Relaxed structures from a DFT study of SiF2N(CH3)2 adsorbed on Si-terminated CoSi2(111)

They can include metastable forms and reference structures, such as a clean host or a free molecule. Learned potentials proposed many of the starting structures, and made any amorphous part.

A slab (C2Co36F2H6NSi73), relaxed in rev-vdW-DF2 with the first 54 atoms held:
120
Lattice="11.3475 0 0 -5.6737 9.8272 0 0 0 27.5" pbc="T T F"
Si 0 2.184 6
Si 3.783 2.184 6
Si 7.565 2.184 6
Si -1.891 5.46 6
Si 1.891 5.46 6
Si 5.674 5.46 6
Si -3.782 8.735 6
Si 0 8.735 6
Si 3.783 8.735 6
Co 1.891 1.092 6.772
Co 5.674 1.092 6.772
Co 9.456 1.092 6.772
Co 0 4.368 6.772
Co 3.783 4.368 6.772
Co 7.565 4.368 6.772
Co -1.891 7.643 6.772
Co 1.891 7.643 6.772
Co 5.674 7.643 6.772
Si 0 0 7.544
Si 3.783 0 7.544
Si 7.565 0 7.544
Si -1.891 3.276 7.544
Si 1.891 3.276 7.544
Si 5.674 3.276 7.544
Si -3.783 6.552 7.544
Si 0 6.552 7.544
Si 3.783 6.552 7.544
Si 1.891 1.092 9.088
Si 5.674 1.092 9.088
Si 9.456 1.092 9.088
Si 0 4.368 9.088
Si 3.783 4.368 9.088
Si 7.565 4.368 9.088
Si -1.891 7.643 9.088
Si 1.891 7.643 9.088
Si 5.674 7.643 9.088
Co 0 0 9.861
Co 3.783 0 9.861
Co 7.565 0 9.861
Co -1.891 3.276 9.861
Co 1.891 3.276 9.861
Co 5.674 3.276 9.861
Co -3.783 6.552 9.861
Co 0 6.552 9.861
Co 3.783 6.552 9.861
Si 0 2.184 10.633
Si 3.783 2.184 10.633
Si 7.565 2.184 10.633
Si -1.891 5.46 10.633
Si 1.891 5.46 10.633
Si 5.674 5.46 10.633
Si -3.782 8.735 10.633
Si 0 8.735 10.633
Si 3.783 8.735 10.633
Si -1.867 3.26 12.185
Si 1.916 3.263 12.186
Si 5.705 3.263 12.19
Si -3.753 6.531 12.192
Si 0.013 6.525 12.197
Si 3.831 6.532 12.195
Si -5.646 9.811 12.187
Si -1.864 9.809 12.189
Si 1.922 9.825 12.197
Co 0.022 2.168 12.929
Co 3.803 2.17 12.925
Co 1.925 5.45 12.921
Co -3.757 8.72 12.931
Co 0.025 8.717 12.931
Co 3.814 8.722 12.933
Co 7.59 2.189 12.96
Co -1.887 5.431 12.968
Co 5.72 5.437 12.958
Si 1.909 1.077 13.697
Si 5.693 1.083 13.694
Si 9.479 1.088 13.709
Si 0.022 4.354 13.686
Si 3.807 4.356 13.703
Si -1.873 7.626 13.71
Si 1.917 7.634 13.698
Si 5.699 7.631 13.716
Si 7.588 4.35 13.798
Si 0.037 2.168 15.24
Si 3.777 2.164 15.226
Si 1.924 5.457 15.229
Si -3.76 8.733 15.24
Si 0.016 8.725 15.245
Si 3.815 8.738 15.247
Si 7.591 2.186 15.284
Si -1.895 5.416 15.302
Si 5.709 5.445 15.272
Co 1.911 1.077 16.004
Co 5.682 1.084 15.985
Co 9.481 1.106 16.01
Co 0.037 4.362 15.967
Co 3.8 4.364 16.006
Co -1.879 7.622 16.01
Co 1.923 7.644 15.999
Co 5.697 7.629 16.023
Co 7.573 4.33 16.267
Si 5.607 3.234 16.645
Si 0.035 6.554 16.631
Si 1.907 3.269 16.678
Si 3.791 6.549 16.689
Si -3.769 6.592 16.696
Si -5.659 9.821 16.689
Si -1.876 9.814 16.694
Si 1.906 9.825 16.662
Si -1.763 3.257 16.806
Si 7.62 3.999 18.466
N -1.958 3.474 18.774
H -1.363 5.523 18.836
H 9.039 1.404 19.13
F 6.864 2.771 19.213
H -0.08 4.35 19.247
C -1.149 4.58 19.356
H -0.651 1.968 19.487
C 9.628 2.227 19.55
F 7.388 5.197 19.526
H -1.41 4.695 20.418
H 9.346 2.386 20.6

A slab (C2Co36F2H6NSi73), relaxed in rev-vdW-DF2 with the first 54 atoms held:
120
Lattice="11.3475 0 0 -5.6737 9.8272 0 0 0 27.5" pbc="T T F"
Si 0 2.184 6
Si 3.783 2.184 6
Si 7.565 2.184 6
Si -1.891 5.46 6
Si 1.891 5.46 6
Si 5.674 5.46 6
Si -3.782 8.735 6
Si 0 8.735 6
Si 3.783 8.735 6
Co 1.891 1.092 6.772
Co 5.674 1.092 6.772
Co 9.456 1.092 6.772
Co 0 4.368 6.772
Co 3.783 4.368 6.772
Co 7.565 4.368 6.772
Co -1.891 7.643 6.772
Co 1.891 7.643 6.772
Co 5.674 7.643 6.772
Si 0 0 7.544
Si 3.783 0 7.544
Si 7.565 0 7.544
Si -1.891 3.276 7.544
Si 1.891 3.276 7.544
Si 5.674 3.276 7.544
Si -3.783 6.552 7.544
Si 0 6.552 7.544
Si 3.783 6.552 7.544
Si 1.891 1.092 9.088
Si 5.674 1.092 9.088
Si 9.456 1.092 9.088
Si 0 4.368 9.088
Si 3.783 4.368 9.088
Si 7.565 4.368 9.088
Si -1.891 7.643 9.088
Si 1.891 7.643 9.088
Si 5.674 7.643 9.088
Co 0 0 9.861
Co 3.783 0 9.861
Co 7.565 0 9.861
Co -1.891 3.276 9.861
Co 1.891 3.276 9.861
Co 5.674 3.276 9.861
Co -3.783 6.552 9.861
Co 0 6.552 9.861
Co 3.783 6.552 9.861
Si 0 2.184 10.633
Si 3.783 2.184 10.633
Si 7.565 2.184 10.633
Si -1.891 5.46 10.633
Si 1.891 5.46 10.633
Si 5.674 5.46 10.633
Si -3.782 8.735 10.633
Si 0 8.735 10.633
Si 3.783 8.735 10.633
Si -1.857 3.262 12.186
Si 1.925 3.261 12.186
Si 5.702 3.261 12.19
Si 0.045 6.526 12.197
Si 3.809 6.531 12.192
Si 7.574 6.53 12.194
Si -5.644 9.81 12.188
Si -1.863 9.824 12.196
Si 1.923 9.809 12.19
Co 0.032 2.167 12.93
Co 7.599 2.171 12.925
Co -1.87 5.449 12.921
Co -3.759 8.72 12.931
Co 0.03 8.717 12.932
Co 3.811 8.719 12.932
Co 3.811 2.189 12.959
Co 1.939 5.432 12.969
Co 5.677 5.435 12.957
Si 1.914 1.086 13.707
Si 5.698 1.083 13.694
Si 9.481 1.077 13.697
Si 0.022 4.353 13.684
Si 7.583 4.356 13.703
Si -1.872 7.634 13.696
Si 1.918 7.626 13.712
Si 5.693 7.63 13.716
Si 3.801 4.35 13.8
Si 0.001 2.167 15.243
Si 7.609 2.164 15.225
Si -1.885 5.457 15.229
Si -3.775 8.736 15.245
Si 0.025 8.725 15.244
Si 3.801 8.733 15.241
Si 3.795 2.184 15.283
Si 1.932 5.416 15.302
Si 5.675 5.444 15.272
Co 1.902 1.104 16.007
Co 5.7 1.084 15.986
Co 9.47 1.076 16.004
Co -0.002 4.361 15.965
Co 7.582 4.364 16.005
Co -1.887 7.643 15.996
Co 1.915 7.622 16.013
Co 5.687 7.627 16.023
Co 3.805 4.329 16.27
Si 5.768 3.236 16.645
Si -0.009 6.555 16.634
Si -1.881 3.267 16.679
Si -3.764 6.548 16.687
Si 3.798 6.59 16.697
Si -5.662 9.82 16.688
Si -1.881 9.822 16.66
Si 1.902 9.815 16.697
Si 1.79 3.252 16.803
Si 3.743 3.999 18.468
N 1.977 3.458 18.772
H 1.367 5.502 18.845
H 2.343 1.39 19.118
F 4.507 2.777 19.218
H 0.091 4.318 19.244
C 1.158 4.555 19.358
H 0.683 1.941 19.483
C 1.75 2.207 19.544
F 3.96 5.199 19.53
H 1.415 4.666 20.422
H 2.035 2.364 20.594

A slab (C2Co36F2H6NSi73), relaxed in rev-vdW-DF2 with the first 54 atoms held:
120
Lattice="11.3475 0 0 -5.6737 9.8272 0 0 0 27.5" pbc="T T F"
Si 0 2.184 6
Si 3.783 2.184 6
Si 7.565 2.184 6
Si -1.891 5.46 6
Si 1.891 5.46 6
Si 5.674 5.46 6
Si -3.782 8.735 6
Si 0 8.735 6
Si 3.783 8.735 6
Co 1.891 1.092 6.772
Co 5.674 1.092 6.772
Co 9.456 1.092 6.772
Co 0 4.368 6.772
Co 3.783 4.368 6.772
Co 7.565 4.368 6.772
Co -1.891 7.643 6.772
Co 1.891 7.643 6.772
Co 5.674 7.643 6.772
Si 0 0 7.544
Si 3.783 0 7.544
Si 7.565 0 7.544
Si -1.891 3.276 7.544
Si 1.891 3.276 7.544
Si 5.674 3.276 7.544
Si -3.783 6.552 7.544
Si 0 6.552 7.544
Si 3.783 6.552 7.544
Si 1.891 1.092 9.088
Si 5.674 1.092 9.088
Si 9.456 1.092 9.088
Si 0 4.368 9.088
Si 3.783 4.368 9.088
Si 7.565 4.368 9.088
Si -1.891 7.643 9.088
Si 1.891 7.643 9.088
Si 5.674 7.643 9.088
Co 0 0 9.861
Co 3.783 0 9.861
Co 7.565 0 9.861
Co -1.891 3.276 9.861
Co 1.891 3.276 9.861
Co 5.674 3.276 9.861
Co -3.783 6.552 9.861
Co 0 6.552 9.861
Co 3.783 6.552 9.861
Si 0 2.184 10.633
Si 3.783 2.184 10.633
Si 7.565 2.184 10.633
Si -1.891 5.46 10.633
Si 1.891 5.46 10.633
Si 5.674 5.46 10.633
Si -3.782 8.735 10.633
Si 0 8.735 10.633
Si 3.783 8.735 10.633
Si 9.469 3.249 12.197
Si 1.939 3.256 12.195
Si 5.703 3.255 12.192
Si -3.755 6.533 12.189
Si 0.031 6.549 12.197
Si 3.81 6.535 12.187
Si -5.649 9.814 12.186
Si -1.86 9.814 12.19
Si 1.915 9.811 12.186
Co 0.033 2.174 12.921
Co -1.866 5.441 12.931
Co 1.923 5.445 12.933
Co 5.699 5.444 12.931
Co -3.762 8.721 12.925
Co 3.805 8.72 12.929
Co 3.828 2.161 12.958
Co 7.569 2.155 12.968
Co 0.024 8.74 12.96
Si 1.915 1.08 13.703
Si 9.477 1.078 13.686
Si 0.025 4.358 13.698
Si 3.808 4.355 13.716
Si 7.582 4.35 13.71
Si -1.872 7.634 13.694
Si 1.913 7.639 13.708
Si 5.692 7.628 13.697
Si 5.696 1.074 13.798
Si 0.032 2.181 15.229
Si -1.876 5.449 15.245
Si 1.923 5.461 15.247
Si 5.696 5.457 15.24
Si -3.788 8.715 15.226
Si 3.819 8.719 15.24
Si 7.561 2.14 15.302
Si 3.817 2.169 15.272
Si 0.025 8.737 15.284
Co 1.908 1.088 16.006
Co 9.492 1.086 15.967
Co 7.577 4.346 16.01
Co 0.031 4.368 15.999
Co 3.805 4.353 16.023
Co -1.883 7.635 15.985
Co 5.693 7.628 16.004
Co 1.915 7.657 16.009
Co 5.682 1.054 16.267
Si -1.857 3.277 16.632
Si -1.958 9.785 16.645
Si 1.899 3.273 16.689
Si 5.687 3.316 16.696
Si -3.768 6.538 16.694
Si 0.014 6.549 16.661
Si 3.797 6.545 16.689
Si -5.659 9.82 16.678
Si 2.018 9.807 16.806
Si 5.728 0.726 18.466
N 7.496 0.194 18.774
H 8.099 2.24 18.839
H 1.462 7.953 19.125
H 9.378 1.06 19.248
F -0.706 9.328 19.215
C 8.309 1.295 19.358
F 5.501 1.925 19.526
H 3.121 8.51 19.489
C 2.053 8.772 19.548
H 8.048 1.41 20.42
H 1.767 8.93 20.598
